Relaxed surfaces of TiZr2O6 (I41/amd)

Miller indices refer to the conventional cell with roughly a = 4.0 Å, c = 31.0 Å. A slab's termination, or an adsorbate's site, needn't be the most stable one. Unless it was free, the lattice is the bulk crystal's, which may come from another functional.

A (103) slab (36 O, 6 Ti and 12 Zr atoms), relaxed in r2SCAN with the first 18 atoms held:
54
Lattice="3.9353 0 0 -1.9677 16.6145 0 0 0 24.8695" pbc="T T F"
O 0 8.04 11.23
O 1.968 13.443 11.179
O 1.968 2.631 11.279
Zr 1.968 15.459 11.945
Ti 1.968 4.462 11.975
Zr 0 10.08 12.005
O 0 4.787 12.098
O 0 15.997 12.149
O 1.968 10.589 12.199
O 0 0.885 12.72
O 1.968 6.294 12.671
O 0 12.096 12.771
Zr 1.968 1.423 12.925
Zr 0 6.802 12.864
Ti 1.968 12.42 12.895
O 0 8.843 13.64
O 1.968 14.251 13.591
O 1.968 3.439 13.691
O 0 9.587 7.546
O 1.968 14.882 7.597
O 1.968 4.156 7.653
O 1.968 0.806 8.056
O 1.968 12.019 8.212
Zr 0 0.136 8.255
Zr 0 11.377 8.343
O 0 6.196 8.397
Ti 1.968 5.741 8.518
O 1.968 7.729 8.909
O 0 2.19 9.093
Zr 1.968 2.799 9.145
Zr 0 8.263 9.072
O 0 13.462 9.098
Ti 1.968 13.814 9.109
O 1.968 15.755 9.919
O 0 10.318 9.977
O 1.968 4.827 10.063
O 1.968 12.056 14.807
O 0 6.564 14.892
O 1.968 1.128 14.95
Zr 1.968 14.083 15.725
Ti 1.968 3.069 15.76
O 0 3.42 15.771
Zr 0 8.62 15.797
O 0 14.692 15.777
O 1.968 9.153 15.96
Ti 1.968 11.141 16.352
Zr 0 5.505 16.527
O 0 10.687 16.472
Zr 1.968 0.131 16.614
O 1.968 4.863 16.658
O 1.968 16.076 16.814
O 1.968 12.726 17.216
O 1.968 2 17.273
O 0 7.295 17.323

A (101) slab (36 O, 6 Ti and 12 Zr atoms), relaxed in r2SCAN with the first 18 atoms held:
54
Lattice="3.9353 0 0 -1.9677 15.6547 0 0 0 26.2287" pbc="T T F"
O 1.968 5.266 11.404
Ti 1.968 7.209 11.65
O 0 7.553 11.694
O 1.968 9.153 11.897
Zr 0 9.693 11.965
O 0 11.858 12.239
O 1.968 15.257 12.67
Zr 0 1.742 12.941
O 1.968 2.313 13.013
O 0 3.907 13.215
Zr 1.968 4.478 13.288
O 1.968 6.618 13.559
O 0 10.016 13.989
Zr 0 12.182 14.264
O 1.968 12.722 14.332
O 0 14.321 14.535
Ti 1.968 14.665 14.578
O 0 0.954 14.825
O 1.968 5.943 7.505
O 1.968 9.758 7.624
O 0 8.07 7.844
Ti 1.968 7.664 7.981
Zr 0 10.283 8.084
O 0 12.229 8.274
O 1.968 2.757 8.713
O 0 0.171 8.877
Zr 0 2.128 9.056
Zr 1.968 4.947 9.289
O 0 4.356 9.362
O 1.968 7.139 9.705
O 0 10.408 10.043
Zr 0 12.663 10.245
O 1.968 13.202 10.366
O 0 14.785 10.61
Ti 1.968 15.134 10.607
O 0 1.578 10.914
O 1.968 4.642 15.315
Ti 1.968 6.741 15.622
O 0 7.089 15.619
O 1.968 8.672 15.863
Zr 0 9.212 15.984
O 0 11.467 16.186
O 1.968 14.735 16.524
Zr 0 1.273 16.94
O 1.968 1.864 16.867
Zr 1.968 4.091 17.173
O 1.968 6.049 17.352
O 0 3.462 17.516
O 0 9.645 17.955
Zr 0 11.592 18.145
Ti 1.968 14.21 18.248
O 0 13.805 18.385
O 1.968 12.117 18.605
O 0 0.277 18.724

A (102) slab (72 O, 12 Ti and 24 Zr atoms), relaxed in r2SCAN with the first 42 atoms held:
108
Lattice="3.9353 0 0 0 32.0428 0 0 0 27.4066" pbc="T T F"
O 0 14.235 11.711
O 0 22.246 11.711
Ti 1.968 6.561 11.796
Ti 1.968 14.571 11.796
O 0 6.897 11.881
O 0 30.929 11.881
O 1.968 8.46 12.277
O 1.968 16.47 12.277
Zr 0 0.977 12.411
Zr 0 8.987 12.411
O 1.968 1.535 12.552
O 1.968 25.567 12.552
O 0 3.093 12.947
O 0 11.103 12.947
Zr 1.968 3.651 13.088
Zr 1.968 27.683 13.088
O 0 20.2 13.222
O 0 28.211 13.222
O 1.968 5.741 13.618
O 1.968 29.773 13.618
Ti 0 22.099 13.703
Ti 0 30.11 13.703
O 1.968 14.424 13.789
O 1.968 22.435 13.789
O 0 23.998 14.184
O 0 32.009 14.184
Zr 1.968 16.515 14.318
Zr 1.968 24.526 14.318
O 0 9.062 14.46
O 0 17.073 14.46
O 1.968 18.631 14.854
O 1.968 26.641 14.854
Zr 0 11.178 14.996
Zr 0 19.189 14.996
O 1.968 3.695 15.129
O 1.968 11.706 15.129
O 0 13.269 15.525
O 0 21.279 15.525
Ti 1.968 5.594 15.611
Ti 1.968 13.605 15.611
O 0 5.93 15.696
O 0 29.963 15.696
O 1.968 5.865 7.505
O 0 7.915 8.131
O 1.968 9.616 8.113
Ti 1.968 7.508 8.214
O 0 31.975 8.154
O 1.968 2.507 8.33
Zr 0 1.865 8.605
Zr 0 10.084 8.639
O 1.968 26.685 8.717
O 0 4.032 9.11
Zr 1.968 4.64 9.132
O 0 11.986 9.072
O 0 29.184 9.097
Zr 1.968 28.55 9.305
O 0 21.266 9.419
O 1.968 30.724 9.801
Ti 0 31.07 9.767
O 1.968 6.754 9.854
O 1.968 23.409 9.89
O 1.968 15.417 10.083
Ti 0 22.953 10.073
O 0 17.979 10.239
O 0 24.983 10.289
O 0 1.058 10.367
Zr 1.968 25.528 10.379
Zr 1.968 17.31 10.485
O 0 9.943 10.594
O 1.968 27.688 11.048
Zr 0 12.172 11.083
O 1.968 19.486 11.107
Zr 0 20.101 11.064
O 1.968 4.659 11.243
O 1.968 12.66 11.308
O 1.968 7.506 16.099
O 1.968 15.506 16.164
Zr 0 0.064 16.342
O 1.968 0.679 16.3
Zr 0 7.994 16.324
O 1.968 24.52 16.359
O 0 10.223 16.812
Zr 1.968 2.856 16.922
O 0 19.108 17.04
Zr 1.968 26.681 17.027
O 0 27.226 17.118
O 0 2.187 17.168
O 1.968 4.749 17.323
Ti 0 29.255 17.333
O 1.968 28.799 17.516
O 1.968 13.411 17.553
Ti 0 21.139 17.64
O 1.968 21.485 17.605
O 0 30.943 17.988
Zr 1.968 23.658 18.101
O 0 8.179 18.335
Zr 1.968 15.525 18.275
O 0 16.134 18.296
O 0 23.024 18.31
O 1.968 25.523 18.69
Zr 0 10.082 18.768
Zr 0 18.301 18.802
O 1.968 17.658 19.077
Ti 1.968 12.658 19.192
O 1.968 10.55 19.294
O 0 12.25 19.275
O 0 20.233 19.253
O 1.968 14.3 19.901

A (100) slab (72 O, 12 Ti and 24 Zr atoms), relaxed in r2SCAN with the first 36 atoms held:
108
Lattice="3.9353 0 0 0 31.0611 0 0 0 24.8383" pbc="T T F"
Ti 0 0 11.435
O 0 1.959 11.435
O 1.968 5.806 11.435
Ti 1.968 7.765 11.435
O 0 8.112 11.435
O 1.968 9.724 11.435
Zr 0 10.269 11.435
O 0 12.451 11.435
O 1.968 15.878 11.435
Zr 1.968 18.034 11.435
O 0 18.61 11.435
O 1.968 20.217 11.435
Zr 0 20.792 11.435
O 0 22.949 11.435
O 1.968 26.375 11.435
Zr 1.968 28.558 11.435
O 0 29.102 11.435
O 1.968 30.714 11.435
O 0 0.347 13.403
Zr 0 2.503 13.403
O 1.968 3.079 13.403
O 0 4.686 13.403
Zr 1.968 5.262 13.403
O 1.968 7.418 13.403
O 0 10.844 13.403
Zr 0 13.027 13.403
O 1.968 13.572 13.403
O 0 15.184 13.403
Ti 1.968 15.531 13.403
O 1.968 17.49 13.403
O 0 21.337 13.403
Ti 0 23.296 13.403
O 1.968 23.643 13.403
O 0 25.255 13.403
Zr 1.968 25.799 13.403
O 1.968 27.982 13.403
O 1.968 9.835 7.101
O 0 28.992 7.101
O 0 18.526 7.19
O 1.968 20.3 7.19
O 0 1.714 7.472
O 1.968 6.051 7.472
Zr 0 10.402 7.505
O 0 12.362 7.464
Zr 1.968 17.957 7.528
Zr 0 20.87 7.528
O 1.968 26.465 7.464
Zr 1.968 28.424 7.505
O 0 8.193 7.569
O 1.968 16 7.585
O 0 22.826 7.585
O 1.968 30.633 7.569
Ti 1.968 7.803 7.739
Ti 0 31.024 7.739
Zr 0 2.493 9.372
O 1.968 3.083 9.38
O 0 4.683 9.38
Zr 1.968 5.272 9.372
O 0 10.757 9.438
Zr 0 13.021 9.363
O 1.968 13.579 9.409
O 0 15.179 9.442
Ti 1.968 15.52 9.394
O 1.968 17.651 9.441
O 0 21.175 9.441
Ti 0 23.307 9.394
O 1.968 23.647 9.442
O 0 25.247 9.409
Zr 1.968 25.806 9.363
O 1.968 28.069 9.438
O 0 0.28 9.521
O 1.968 7.485 9.521
O 1.968 15.811 15.317
O 0 23.015 15.317
O 0 2.121 15.397
O 1.968 5.645 15.397
Ti 1.968 7.776 15.444
O 0 8.117 15.396
O 1.968 9.717 15.429
O 0 12.538 15.4
O 1.968 26.288 15.4
O 0 29.11 15.429
O 1.968 30.71 15.396
Ti 0 31.05 15.444
Zr 0 10.275 15.475
Zr 1.968 18.023 15.467
O 0 18.613 15.459
O 1.968 20.213 15.459
Zr 0 20.803 15.467
Zr 1.968 28.551 15.475
Ti 1.968 15.493 17.099
Ti 0 23.333 17.099
O 0 0.47 17.253
Zr 0 2.426 17.31
Zr 1.968 5.339 17.31
O 1.968 7.295 17.253
Zr 0 12.893 17.334
O 0 15.103 17.269
O 1.968 23.723 17.269
Zr 1.968 25.933 17.334
O 0 10.934 17.375
O 1.968 17.245 17.367
O 0 21.582 17.367
O 1.968 27.892 17.375
O 1.968 2.996 17.648
O 0 4.769 17.648
O 1.968 13.461 17.737
O 0 25.365 17.737
